Relaxed point defects in Hf5GaGe3 (P63/mcm)

Each is one defect in a periodic cell, named by the atoms that it adds and removes. Nearby atoms may have rearranged, and its site needn't be the most stable one. Unless it was free, the lattice is the bulk crystal's, which may come from another functional.

One interstitial O atom (Ga2Ge6Hf10O), relaxed in r2SCAN with the lattice free:
19
Lattice="-0.0724 0.0001 -5.7204 -4.1866 -7.152 -0.0523 -4.1867 7.1522 -0.0525" pbc="T T T"
Hf -4.258 -2.352 -5.772
Hf -4.259 2.317 -5.772
Ga -4.259 7.004 -5.772
Ge -3.297 -0.064 -4.349
Hf -6.148 -0.044 -4.333
Hf -1.175 1.842 -4.321
Ge -2.653 4.285 -4.302
Hf -5.401 5.12 -4.346
Ge -6.629 2.723 -4.086
Hf -4.222 -2.364 -2.912
Hf -4.222 2.249 -2.912
Ga -4.222 7.047 -2.912
Ge -1.816 2.724 -1.738
Ge -5.147 -0.064 -1.474
Hf -2.297 -0.044 -1.49
Hf -7.269 1.842 -1.501
Ge -5.792 4.285 -1.522
Hf -3.044 5.12 -1.477
O -4.187 -4.33 -0.052
